Relaxed crystal structures

Sr4SnAs4 (P-43n), relaxed in r2SCAN+rVV10:
{"group": "P-43n", "cell": {"a": 13.012}, "sites": [["Sr", "8e", 0.1456, 0.1456, 0.1456], ["Sr", "24i", 0.0961, 0.3547, 0.8659], ["Sn", "2a", 0, 0, 0], ["Sn", "6c", 0.25, 0.5, 0], ["As", "8e", 0.3851, 0.3851, 0.3851], ["As", "24i", 0.113, 0.3585, 0.6235]]}

Sr4PbAs4 (P-43n), relaxed in r2SCAN+rVV10:
{"group": "P-43n", "cell": {"a": 13.1}, "sites": [["Sr", "8e", 0.145, 0.145, 0.145], ["Sr", "24i", 0.0972, 0.3553, 0.8662], ["Pb", "2a", 0, 0, 0], ["Pb", "6c", 0.25, 0.5, 0], ["As", "8e", 0.3824, 0.3824, 0.3824], ["As", "24i", 0.1157, 0.361, 0.6264]]}

Ba4GeAs4 (P-43n), relaxed in r2SCAN:
{"group": "P-43n", "cell": {"a": 13.473}, "sites": [["Ba", "8e", 0.1435, 0.1435, 0.1435], ["Ba", "24i", 0.0971, 0.3565, 0.869], ["Ge", "2a", 0, 0, 0], ["Ge", "6c", 0.25, 0.5, 0], ["As", "8e", 0.3939, 0.3939, 0.3939], ["As", "24i", 0.1049, 0.3506, 0.6141]]}
